Relaxed structures: I-42d AgInSe2(103) on I-42d CuInTe2(103)

1 cell of AgInSe2(103) on 1 of CuInTe2(103), with [010] along [010]; the film is strained by +2.5% and +1.3% in the plane and −2.1% along its normal. The learned potential PET-MAD placed the film on the substrate, for up to three pairs of terminations. DFT then relaxed up to 6 Å on each side of the interface, with the rest of the substrate held and the rest of the film rigid, and the same atoms of each slab alone.

The interface (14 Ag, 14 Cu, 28 In, 28 Se and 28 Te atoms), relaxed in r2SCAN+rVV10:
112
Lattice="6.2088 0 0 -3.1044 11.19 0 0 0 60.48" pbc="T T F"
Te -1.681 6.761 7.173
Te 4.436 2.164 7.973
In -0.53 4.656 8.274
Te 1.497 8.886 8.827
In 5.788 0.133 9.27
Cu 3.192 6.914 9.338
Te 1.759 4.775 9.887
Cu 3.209 2.626 10.209
Te 1.695 0.633 10.956
In 0.014 9.356 11.162
Te -1.794 7.272 11.616
In 0.021 5.164 12.066
Te 4.661 2.844 12.351
Cu 0 0.846 12.908
Te 1.765 9.884 13.338
Cu 3.104 7.733 13.769
Te 1.552 5.758 14.317
In 3.104 3.43 14.629
Te 1.34 1.278 15.059
In 0 10.316 15.489
Te -1.552 7.988 15.802
Cu 0 6.013 16.35
Te 4.869 3.862 16.78
Cu 0 1.71 17.21
Te 1.552 10.925 17.758
In 3.104 8.597 18.071
Te 1.34 6.445 18.501
In 3.104 4.294 18.931
Te 1.552 1.965 19.244
Cu 0 11.181 19.792
Te -1.34 9.029 20.222
Cu 0 6.878 20.652
Te 4.657 4.903 21.2
In 0 2.575 21.513
Te 4.444 0.423 21.943
In 3.104 9.461 22.373
Te 1.552 7.133 22.686
Cu 3.104 5.158 23.234
Te 1.765 3.007 23.664
Cu 3.104 0.855 24.094
Te -1.552 10.07 24.642
In 0 7.742 24.955
Te 4.444 5.59 25.385
In -0.003 3.44 25.807
Te 4.671 1.098 26.115
Cu 3.126 10.319 26.692
Te 1.779 8.169 27.099
Cu 3.132 6.024 27.55
Te 1.545 4.063 28.072
In 3.089 1.731 28.348
Te -1.756 10.761 28.852
In 0.042 8.636 29.261
Te -1.517 6.294 29.584
Cu 0.024 4.291 30.146
Te 4.832 2.142 30.508
Cu 3.016 11.127 30.97
Se 1.593 9.174 31.319
In 2.946 6.939 31.692
Se 1.423 4.799 32.06
In 2.931 2.675 32.502
Se 1.373 0.556 32.829
Ag -0.2 9.616 33.264
Se -1.691 7.457 33.706
Ag -0.284 5.219 34.062
Se 4.449 3.112 34.583
In -0.161 1.059 34.891
Se 1.464 10.14 35.302
In 2.955 8.038 35.71
Se 1.375 5.979 36.055
Ag 2.824 3.868 36.587
Se 1.389 1.655 36.907
Ag -0.21 10.693 37.304
Se -1.674 8.517 37.718
In -0.159 6.416 38.114
Se 4.573 4.295 38.531
In -0.161 2.17 38.94
Se 4.532 0.069 39.333
Ag 2.909 9.091 39.748
Se 1.389 6.943 40.144
Ag 2.894 4.792 40.541
Se 1.431 2.616 40.954
In 2.946 0.515 41.35
Se -1.636 9.584 41.768
In -0.161 7.459 42.177
Se 4.532 5.358 42.569
Ag -0.195 3.189 42.985
Se 4.493 1.042 43.38
Ag 2.894 10.081 43.777
Se 1.431 7.905 44.191
In 2.946 5.804 44.587
Se 1.469 3.683 45.004
In 2.943 1.558 45.413
Se -1.677 10.647 45.805
Ag -0.195 8.478 46.221
Se -1.716 6.331 46.616
Ag -0.21 4.179 47.013
Se 4.535 2.004 47.427
In 2.946 11.092 47.823
Se 1.469 8.972 48.241
In 3.023 6.904 48.677
Se 1.403 4.875 49.005
Ag 2.738 2.637 49.396
Se 1.407 0.376 49.889
Ag 0.158 9.515 50.498
Se -1.645 7.432 50.693
In -0.04 5.368 51.137
Se 4.708 3.113 51.22
In 5.599 0.68 51.465
Ag 2.357 7.843 52.159
Ag 2.868 4.288 52.429
Se 1.286 10.166 52.782
Se 1.148 5.814 53.325

The strained slab of I-42d AgInSe2(103) alone (14 Ag, 14 In and 28 Se atoms), relaxed in r2SCAN+rVV10:
56
Lattice="6.2088 0 0 -3.1044 11.19 0 0 0 35.84" pbc="T T F"
Se 0.999 8.688 6.667
Se 1.465 4.714 7.819
In 2.357 7.166 7.998
Se 1.593 0.576 8.832
Ag 0.376 9.66 8.91
In 2.626 2.883 9.13
Se -1.777 7.615 9.48
Ag -0.142 5.567 9.765
Se 4.785 3.224 10.425
In -0.083 0.936 10.768
Se 1.467 10.105 11.236
In 3.005 7.997 11.607
Se 1.419 5.937 11.973
Ag 2.983 3.782 12.321
Se 1.401 1.667 12.809
Ag -0.197 10.705 13.206
Se -1.661 8.53 13.62
In -0.146 6.428 14.015
Se 4.586 4.308 14.433
In -0.148 2.182 14.842
Se 4.544 0.082 15.234
Ag 2.922 9.103 15.65
Se 1.401 6.956 16.045
Ag 2.907 4.804 16.442
Se 1.443 2.628 16.856
In 2.958 0.527 17.252
Se -1.623 9.597 17.669
In -0.148 7.471 18.078
Se 4.544 5.37 18.471
Ag -0.183 3.201 18.886
Se 4.506 1.054 19.282
Ag 2.907 10.093 19.679
Se 1.443 7.917 20.092
In 2.958 5.816 20.488
Se 1.481 3.695 20.906
In 2.956 1.57 21.315
Se -1.664 10.659 21.707
Ag -0.183 8.49 22.123
Se -1.703 6.343 22.518
Ag -0.197 4.192 22.915
Se 4.548 2.016 23.329
In 2.958 11.105 23.725
Se 1.481 8.984 24.142
In 3.036 6.916 24.578
Se 1.416 4.887 24.906
Ag 2.751 2.649 25.298
Se 1.42 0.388 25.791
Ag 0.171 9.527 26.4
Se -1.632 7.444 26.595
In -0.028 5.38 27.039
Se 4.72 3.125 27.122
In 5.612 0.692 27.367
Ag 2.37 7.856 28.06
Ag 2.881 4.3 28.331
Se 1.298 10.178 28.684
Se 1.16 5.827 29.227

The interface (14 Ag, 14 Cu, 28 In, 28 Se and 28 Te atoms), relaxed in r2SCAN+rVV10:
112
Lattice="6.2088 0 0 -3.1044 11.19 0 0 0 60.48" pbc="T T F"
Te 1.324 4.618 6.802
Te 1.328 0.71 7.744
Cu 2.953 6.138 7.712
Cu 2.627 2.869 8.115
In -0.468 9.895 8.951
Te -1.613 7.319 9.069
In 0.134 5.072 9.258
Te 4.653 2.821 9.649
Cu 0.189 0.845 10.049
Te 1.783 9.941 10.604
Cu 3.039 7.736 11.091
Te 1.545 5.717 11.611
In 3.128 3.417 11.918
Te 1.34 1.278 12.349
In 0 10.316 12.779
Te -1.552 7.988 13.091
Cu 0 6.013 13.639
Te 4.869 3.862 14.07
Cu 0 1.71 14.5
Te 1.552 10.925 15.048
In 3.104 8.597 15.36
Te 1.34 6.445 15.791
In 3.104 4.294 16.221
Te 1.552 1.965 16.533
Cu 0 11.181 17.081
Te -1.34 9.029 17.512
Cu 0 6.878 17.942
Te 4.657 4.903 18.49
In 0 2.575 18.802
Te 4.444 0.423 19.233
In 3.104 9.461 19.663
Te 1.552 7.133 19.975
Cu 3.104 5.158 20.523
Te 1.765 3.007 20.953
Cu 3.104 0.855 21.384
Te -1.552 10.07 21.932
In 0 7.742 22.244
Te 4.444 5.59 22.674
In 0 3.439 23.105
Te 4.657 1.11 23.417
Cu 3.104 10.326 23.965
Te 1.765 8.174 24.395
Cu 3.104 6.023 24.826
Te 1.555 4.043 25.361
In 3.099 1.715 25.68
Te -1.755 10.746 26.11
In -0.004 8.581 26.535
Te -1.543 6.255 26.879
Cu 0.012 4.272 27.392
Te 4.858 2.139 27.833
Cu 3.089 11.182 28.231
Te 1.582 9.178 28.766
In 3.118 6.874 29.147
Te 1.387 4.703 29.517
In 3.109 2.544 30
Te 1.448 0.301 30.312
Ag -0.065 9.319 31.001
Se -1.646 7.231 31.305
Ag -0.205 5.031 31.757
Se 4.495 2.928 32.178
In -0.16 0.857 32.525
Se 1.503 9.921 33.037
In 3.001 7.806 33.312
Se 1.453 5.733 33.72
Ag 2.893 3.585 34.217
Se 1.407 1.414 34.541
Ag -0.235 10.455 35.011
Se -1.653 8.257 35.353
In -0.097 6.202 35.751
Se 4.624 4.095 36.169
In -0.115 1.983 36.576
Se 1.474 11.073 36.968
Ag 2.955 8.904 37.384
Se 1.435 6.757 37.779
Ag 2.941 4.605 38.176
Se 1.477 2.43 38.59
In 2.992 0.328 38.986
Se -1.589 9.398 39.404
In -0.115 7.272 39.812
Se 4.578 5.172 40.205
Ag -0.149 3.003 40.621
Se 4.54 0.856 41.016
Ag 2.941 9.894 41.413
Se 1.477 7.719 41.827
In 2.992 5.617 42.222
Se 1.515 3.497 42.64
In 2.99 1.371 43.049
Se -1.631 10.461 43.441
Ag -0.149 8.292 43.857
Se -1.669 6.145 44.252
Ag -0.164 3.993 44.649
Se 4.582 1.817 45.063
In 2.992 10.906 45.459
Se 1.515 8.786 45.877
In 2.99 6.66 46.285
Se 1.474 4.56 46.678
Ag 2.955 2.391 47.093
Se 1.435 0.244 47.489
Ag -0.164 9.282 47.886
Se -1.663 7.13 48.343
In -0.068 5.076 48.689
Se 4.593 2.971 49.075
In -0.06 0.941 49.534
Se 1.685 9.854 49.808
Ag 2.953 7.541 50.513
Se 1.346 5.471 50.824
In -0.451 10.182 51.142
Se 1.644 1.3 51.435
Ag 3.671 3.474 51.431
In -0.713 5.951 52.312
Se -1.637 8.382 52.481
Se 4.16 4.437 53.691

The strained slab of I-42d AgInSe2(103) alone (14 Ag, 14 In and 28 Se atoms), relaxed in r2SCAN+rVV10:
56
Lattice="6.2088 0 0 -3.1044 11.19 0 0 0 35.84" pbc="T T F"
Se -1.888 7.248 6.626
Se 4.438 2.849 7.172
Ag -0.17 8.774 7.523
Ag -0.758 5.176 7.756
In 5.677 1.149 8.463
Se 1.666 9.921 8.741
In 3.107 7.664 8.805
Se 1.471 5.618 9.216
Ag 3.305 3.604 9.397
Se 1.469 1.493 10.046
Ag -0.321 10.414 10.54
Se -1.645 8.167 10.929
In -0.031 6.141 11.269
Se 4.612 4.069 11.679
In -0.095 1.986 12.11
Se 1.493 11.076 12.502
Ag 2.975 8.907 12.918
Se 1.455 6.76 13.313
Ag 2.96 4.608 13.71
Se 1.497 2.433 14.124
In 3.012 0.331 14.52
Se -1.57 9.401 14.938
In -0.095 7.275 15.347
Se 4.598 5.175 15.739
Ag -0.129 3.006 16.155
Se 4.559 0.859 16.55
Ag 2.961 9.897 16.947
Se 1.497 7.722 17.361
In 3.012 5.62 17.756
Se 1.535 3.5 18.174
In 3.01 1.374 18.583
Se -1.611 10.464 18.975
Ag -0.129 8.295 19.391
Se -1.65 6.148 19.786
Ag -0.144 3.996 20.183
Se 4.601 1.82 20.597
In 3.012 10.909 20.993
Se 1.535 8.789 21.411
In 3.01 6.663 21.819
Se 1.493 4.562 22.212
Ag 2.975 2.393 22.628
Se 1.455 0.246 23.023
Ag -0.144 9.285 23.42
Se -1.643 7.133 23.877
In -0.048 5.079 24.223
Se 4.613 2.974 24.609
In -0.041 0.944 25.069
Se 1.705 9.857 25.343
Ag 2.973 7.544 26.047
Se 1.365 5.473 26.358
In -0.432 10.185 26.676
Se 1.664 1.303 26.969
Ag 3.69 3.477 26.965
In -0.693 5.954 27.847
Se -1.617 8.384 28.016
Se 4.18 4.44 29.225

The interface (14 Ag, 14 Cu, 28 In, 28 Se and 28 Te atoms), relaxed in r2SCAN+rVV10:
112
Lattice="6.2088 0 0 -3.1044 11.19 0 0 0 60.48" pbc="T T F"
Te 1.324 4.618 7.038
Cu 2.953 6.138 7.948
Te 1.328 0.71 7.98
Cu 2.627 2.869 8.351
In -0.468 9.895 9.187
Te -1.613 7.319 9.306
In 0.134 5.072 9.495
Te 4.653 2.821 9.885
Cu 0.189 0.845 10.285
Te 1.783 9.941 10.84
Cu 3.039 7.736 11.327
Te 1.545 5.717 11.848
In 3.128 3.417 12.155
Te 1.34 1.278 12.585
In 0 10.316 13.015
Te -1.552 7.988 13.328
Cu 0 6.013 13.876
Te 4.869 3.862 14.306
Cu 0 1.71 14.736
Te 1.552 10.925 15.284
In 3.104 8.597 15.597
Te 1.34 6.445 16.027
In 3.104 4.294 16.457
Te 1.552 1.965 16.77
Cu 0 11.181 17.318
Te -1.34 9.029 17.748
Cu 0 6.878 18.178
Te 4.657 4.903 18.726
In 0 2.575 19.039
Te 4.444 0.423 19.469
In 3.104 9.461 19.899
Te 1.552 7.133 20.212
Cu 3.104 5.158 20.76
Te 1.765 3.007 21.19
Cu 3.104 0.855 21.62
Te -1.552 10.07 22.168
In 0 7.742 22.481
Te 4.444 5.59 22.911
In 0 3.439 23.341
Te 4.657 1.11 23.654
Cu 3.104 10.326 24.202
Te 1.765 8.174 24.632
Cu 3.104 6.023 25.062
Te 1.565 4.031 25.599
In 3.084 1.678 25.918
Te -1.763 10.71 26.362
In 0.067 8.601 26.831
Te -1.528 6.269 27.077
Cu -0.033 4.251 27.597
Te 4.878 2.09 28.059
Cu 3.085 11.094 28.523
Te 1.483 9.185 29.166
In 3.192 6.999 29.341
Te 1.475 4.693 29.651
In 3.098 2.411 30.203
Te 1.577 0.117 30.526
Se -1.529 7.41 31.412
In -0.211 5.264 31.87
Se 4.625 3.019 32.319
In -0.04 0.801 32.678
Se 1.364 10.056 32.882
Ag 2.926 7.988 33.345
Se 1.441 5.757 33.812
Ag 2.801 3.543 34.266
Se 1.431 1.368 34.739
In -0.056 10.491 34.993
Se -1.591 8.407 35.413
In -0.106 6.313 35.844
Se 4.551 4.226 36.192
Ag -0.226 2.096 36.722
Se 1.449 11.082 37.039
Ag 2.955 8.93 37.436
Se 1.492 6.755 37.849
In 3.006 4.653 38.245
Se 1.53 2.533 38.663
In 3.004 0.407 39.072
Se -1.616 9.497 39.464
Ag -0.135 7.328 39.88
Se 4.554 5.181 40.275
Ag -0.149 3.029 40.672
Se 4.596 0.853 41.086
In 3.006 9.942 41.482
Se 1.529 7.822 41.899
In 3.004 5.696 42.308
Se 1.488 3.596 42.701
Ag 2.97 1.427 43.116
Se -1.655 10.47 43.512
Ag -0.149 8.318 43.909
Se -1.613 6.142 44.322
In -0.098 4.041 44.718
Se 4.634 1.92 45.136
In 3.004 10.985 45.545
Se 1.488 8.884 45.937
Ag 2.97 6.715 46.353
Se 1.45 4.568 46.748
Ag 2.955 2.417 47.145
Se 1.492 0.241 47.559
In -0.098 9.33 47.955
Se -1.575 7.209 48.372
In -0.021 5.141 48.809
Se 4.569 3.112 49.136
Ag 5.903 0.874 49.528
Se 1.468 9.803 50.021
Ag 3.323 7.752 50.63
Se 1.52 5.669 50.825
In 3.125 3.605 51.269
Se 1.664 1.35 51.352
In -0.549 10.107 51.597
Ag -0.687 6.081 52.29
Ag -0.175 2.525 52.561
Se -1.758 8.403 52.914
Se 4.313 4.051 53.456
